Relaxed point defects in Na8Mg9Al6SiP16 (P1)

Each is one defect in a periodic cell, named by the atoms that it adds and removes. Nearby atoms may have rearranged, and its site needn't be the most stable one. Unless it was free, the lattice is the bulk crystal's, which may come from another functional.

One P vacancy (Al12Mg18Na16P31Si2, charge +2, atomic moments summing to 0.3 μB), relaxed in r2SCAN:
79
Lattice="7.0636 8.2497 7.1158 7.0546 -8.2676 7.1161 7.0824 -8.2495 -7.115" pbc="T T T"
P 7.485 -7.33 -5.141
Si 11.082 -5.265 -2.76
Al 7.553 -7.171 -2.703
Mg 7.653 -3.238 -2.656
Mg 11.141 -9.295 -2.594
P 10.14 -11.58 -1.989
P 9.907 -7.093 -1.98
P 10.132 -3.37 -1.976
P 6.296 -5.293 -1.924
P 2.979 -3.202 -1.927
Na 8.939 -1.298 -0.109
Na 8.796 -5.207 0.02
Na 5.352 -3.079 -0.024
Na 1.635 -1.038 -0.041
Na 12.241 -11.444 0.069
Na 8.8 -9.305 0.064
Na 12.196 -7.268 0.102
Na 12.272 -3.087 0.076
P 14.604 -11.343 1.85
P 14.621 -3.006 1.859
P 4.341 -1.036 1.875
P 11.202 -9.427 1.983
P 14.548 -7.355 1.963
P 7.558 -7.343 1.992
P 10.997 -5.097 2.045
P 7.745 -2.968 1.986
P 11.141 -1.119 2.007
Mg 13.361 -13.429 2.535
Mg 6.449 -5.15 2.524
Mg 13.441 -5.138 2.546
Mg 2.918 -3.043 2.502
Mg 2.86 0.886 2.501
Al 13.516 -9.398 2.635
Mg 9.951 -7.312 2.625
Al 9.969 -11.334 2.728
Al 13.491 -1.092 2.654
Mg 9.857 0.931 2.698
Al 10.015 -3.082 2.762
Al 6.432 -1.226 2.811
Si 18.161 -5.237 4.329
Mg 18.226 -9.335 4.434
Al 7.535 -7.23 4.434
Al 14.649 -7.194 4.402
Al 11.101 -5.25 4.498
Mg 14.726 -3.195 4.475
Al 11.058 3.037 4.503
Mg 11.182 -9.272 4.608
Mg 7.627 -3.237 4.647
Mg 7.598 5.122 4.596
Mg 11.178 -1.024 4.659
Al 7.518 1.024 4.762
P 13.689 -9.246 5.114
P 16.986 -7.094 5.113
P 6.198 -5.313 5.147
P 13.665 -0.968 5.116
P 9.825 -7.149 5.24
P 13.416 -5.304 5.209
P 10.068 -3.236 5.207
P 6.503 -1.001 5.189
P 6.206 2.945 5.163
P 9.802 1.106 5.268
Na 12.221 -7.287 7.039
Na 15.916 -5.018 7.014
Na 19.292 -7.307 7.123
Na 12.417 -3.127 7.117
Na 8.709 -5.241 7.191
Na 8.799 -1.138 7.175
Na 12.396 0.965 7.186
Na 8.751 3.127 7.232
P 11.296 -1.125 8.944
P 14.769 -3.04 9.075
P 11.09 3.045 9.141
P 11.162 -5.284 9.169
P 17.942 -5.168 9.164
Mg 9.969 -3.124 9.606
Mg 9.941 0.881 9.577
Mg 13.553 -5.134 9.726
Al 13.509 -1.084 9.758
P 13.545 -0.973 12.23

One Mg vacancy (Al12Mg17Na16P32Si2, charge -2), relaxed in r2SCAN:
79
Lattice="7.0636 8.2497 7.1158 7.0546 -8.2676 7.1161 7.0824 -8.2495 -7.115" pbc="T T T"
P 7.482 -7.341 -5.14
Al 7.578 -7.195 -2.703
Si 11.042 -5.266 -2.711
Mg 11.193 -9.341 -2.649
Mg 7.717 -3.226 -2.589
P 9.917 -7.18 -1.987
P 10.124 -11.553 -1.933
P 6.323 -5.3 -1.919
P 10.132 -3.43 -1.884
P 2.971 -3.206 -1.937
Na 12.281 -3.014 -0.055
Na 1.619 -1.067 -0.062
Na 9.003 -1.099 -0.109
Na 12.299 -7.313 0.043
Na 8.799 -5.213 0.015
Na 5.343 -3.108 -0.011
Na 12.311 -11.381 0.079
Na 8.777 -9.322 0.078
P 4.261 -1.12 1.842
P 14.685 -11.284 1.93
P 7.7 -3.028 1.936
P 14.625 -3.044 1.865
P 11.206 -9.4 2.014
P 7.527 -7.361 2.014
P 14.62 -7.36 2.04
P 10.997 -5.12 2.029
P 11.196 -1.151 2.006
P 7.558 0.922 1.979
Mg 13.436 -13.38 2.546
Mg 13.435 -5.163 2.545
Mg 2.909 -3.099 2.523
Mg 2.88 0.868 2.483
Mg 9.917 -7.308 2.634
Mg 6.427 -5.178 2.551
Al 6.491 -1.077 2.627
Mg 9.958 0.967 2.597
Al 9.947 -11.324 2.72
Al 13.531 -9.377 2.686
Al 9.978 -3.09 2.695
Al 13.501 -1.127 2.65
Si 18.11 -5.238 4.412
Al 7.541 1.049 4.426
Al 7.512 -7.286 4.461
Al 14.679 -7.154 4.464
Al 11.074 -5.239 4.477
Mg 14.732 -3.209 4.491
Al 11.082 3.036 4.475
Mg 11.176 -9.256 4.643
Mg 7.562 -3.189 4.561
Mg 7.547 5.13 4.582
Mg 11.155 -1.004 4.664
P 13.678 -9.227 5.144
P 10.017 -3.228 5.14
P 6.529 -0.965 5.113
P 13.66 -0.983 5.096
P 16.958 -7.027 5.212
P 6.193 -5.3 5.173
P 13.37 -5.276 5.199
P 9.821 1.139 5.216
P 6.195 2.93 5.166
P 9.823 -7.129 5.258
Na 19.276 -7.435 6.99
Na 12.389 -3.17 7.085
Na 12.339 -7.272 7.167
Na 8.764 -5.132 7.225
Na 15.844 -5.146 7.151
Na 8.801 -1.078 7.167
Na 12.335 1.004 7.167
Na 8.753 2.991 7.241
P 11.326 -1.137 8.671
P 14.733 -3.02 9.089
P 11.047 -5.221 9.214
P 18.057 -5.087 9.151
P 11.05 2.962 9.226
Mg 13.483 -5.162 9.665
Mg 10.104 -2.931 9.825
Al 13.361 -1.083 9.803
Mg 10.09 0.659 9.826
P 13.476 -0.978 12.208

Na in place of one P atom (Al12Mg18Na17P31Si2, charge +1, atomic moments summing to 0.3 μB), relaxed in r2SCAN:
80
Lattice="7.0636 8.2497 7.1158 7.0546 -8.2676 7.1161 7.0824 -8.2495 -7.115" pbc="T T T"
P 7.503 -7.33 -5.099
Al 7.569 -7.176 -2.657
Si 11.155 -5.286 -2.734
Mg 11.204 -9.311 -2.55
Mg 7.682 -3.247 -2.632
P 10.126 -11.57 -1.973
P 10.17 -3.392 -1.973
P 9.932 -7.1 -1.936
P 6.313 -5.29 -1.878
P 2.977 -3.197 -1.899
Na 8.785 -5.237 0.038
Na 5.372 -3.026 0.031
Na 9.209 -1.676 -0.036
Na 1.618 -1.044 -0.019
Na 12.263 -11.428 0.103
Na 8.797 -9.307 0.078
Na 12.234 -7.286 0.089
Na 12.333 -3.118 0.073
P 14.633 -11.343 1.894
P 14.552 -7.35 1.947
P 14.628 -3.003 1.892
P 4.417 -0.988 1.944
P 11.208 -9.412 2.017
P 7.537 -7.32 1.998
P 10.984 -5.077 2.046
P 11.126 -1.083 2.042
P 7.724 -2.898 2.062
Mg 6.452 -5.102 2.546
Mg 13.426 -5.132 2.538
Mg 2.946 -2.986 2.516
Mg 6.669 2.902 2.518
Mg 13.38 -13.423 2.588
Al 13.525 -9.4 2.628
Mg 9.938 -7.301 2.615
Mg 2.879 0.887 2.577
Al 13.476 -1.089 2.679
Mg 9.64 0.985 2.661
Al 9.976 -11.331 2.755
Al 9.996 -3.056 2.794
Al 6.583 -0.961 2.95
Al 14.644 -7.191 4.331
Mg 18.228 -9.329 4.442
Al 7.492 -7.229 4.433
Si 18.144 -5.223 4.354
Al 11.075 -5.231 4.487
Mg 14.718 -3.21 4.495
Al 11.055 3.016 4.53
Mg 11.18 -9.266 4.626
Mg 7.576 5.073 4.577
Mg 7.585 -3.201 4.684
Mg 11.149 -0.971 4.663
Al 7.491 0.891 4.689
P 13.712 -9.241 5.125
P 16.957 -7.092 5.126
P 13.652 -0.975 5.138
P 9.777 -7.136 5.213
P 6.178 -5.323 5.168
P 13.391 -5.344 5.216
P 10.061 -3.225 5.232
P 6.247 2.894 5.166
P 9.791 1.111 5.3
P 6.466 -1.074 5.432
Na 11.762 -7.111 7.108
Na 16.005 -4.873 7.135
Na 19.268 -7.29 7.185
Na 8.661 -5.225 7.213
Na 12.429 -3.138 7.153
Na 8.81 -1.129 7.186
Na 12.361 0.98 7.192
Na 8.744 3.109 7.211
Na 14.538 -7.592 7.309
P 11.301 -1.116 8.966
P 14.768 -3.032 9.104
P 11.209 -5.279 9.216
P 17.994 -5.148 9.218
P 11.083 3.066 9.17
Mg 9.999 -3.136 9.624
Mg 9.951 0.895 9.575
Al 13.524 -1.089 9.768
P 13.543 -0.986 12.246

Mg in place of one Si atom (Al12Mg19Na16P32Si, charge -1, atomic moments summing to 0.5 μB), relaxed in r2SCAN:
80
Lattice="7.0636 8.2497 7.1158 7.0546 -8.2676 7.1161 7.0824 -8.2495 -7.115" pbc="T T T"
P 7.492 -7.372 -5.091
Mg 11.166 -9.356 -2.602
Al 7.568 -7.285 -2.627
Mg 7.635 -3.15 -2.571
Mg 11.107 -5.256 -2.549
P 10.127 -11.627 -1.945
P 9.809 -7.329 -1.881
P 6.357 -5.315 -1.893
P 3.052 -3.196 -1.948
P 10.02 -3.109 -1.853
Na 8.79 -9.342 0.018
Na 12.281 -7.294 -0.045
Na 8.794 -5.183 -0.048
Na 5.323 -3.061 -0.006
Na 12.306 -3.144 -0.011
Na 8.82 -1.078 -0.01
Na 1.713 -1.03 0.032
Na 12.288 -11.411 0.068
P 14.615 -11.295 1.905
P 7.678 -3.01 1.936
P 14.631 -3.042 1.87
P 4.249 -1.078 1.878
P 11.189 -9.405 1.967
P 7.532 -7.351 1.978
P 14.547 -7.355 1.976
P 10.982 -5.102 1.999
P 11.189 -1.163 1.953
P 7.579 0.932 2.022
Mg 6.437 -5.161 2.49
Mg 13.424 -5.144 2.509
Mg 2.904 -3.061 2.527
Mg 13.46 -13.423 2.595
Mg 9.929 -7.303 2.562
Mg 2.9 0.94 2.59
Mg 9.977 0.951 2.618
Al 9.995 -11.34 2.713
Al 13.482 -9.376 2.654
Al 9.955 -3.082 2.662
Al 13.483 -1.146 2.657
Al 6.472 -1.044 2.658
Si 18.139 -5.243 4.336
Al 7.522 -7.224 4.418
Al 14.629 -7.18 4.409
Mg 18.219 -9.284 4.515
Al 11.068 -5.242 4.459
Mg 14.725 -3.228 4.499
Al 7.632 1.058 4.492
Al 11.129 3.013 4.502
Mg 11.143 -9.233 4.599
Mg 7.542 -3.178 4.554
Mg 11.14 -1.055 4.599
Mg 7.659 5.075 4.604
P 13.601 -9.184 5.118
P 16.976 -7.072 5.118
P 6.183 -5.31 5.128
P 9.996 -3.247 5.127
P 13.577 -1.062 5.125
P 6.534 -0.958 5.126
P 9.801 -7.128 5.203
P 13.372 -5.295 5.163
P 9.918 1.077 5.247
P 6.463 2.954 5.249
Na 19.353 -7.291 7.145
Na 12.312 -3.195 7.145
Na 8.766 -1.122 7.13
Na 12.325 0.931 7.146
Na 8.729 3.061 7.132
Na 12.313 -7.227 7.194
Na 8.777 -5.186 7.203
Na 15.832 -5.19 7.18
P 11.075 -5.209 9.017
P 11.305 -1.119 8.995
P 14.773 -3.042 9.088
P 11.07 3.029 9.147
P 18.081 -5.116 9.165
Mg 9.935 0.87 9.595
Mg 13.459 -5.171 9.733
Mg 9.966 -3.107 9.71
Al 13.53 -1.109 9.766
P 13.585 -0.979 12.24
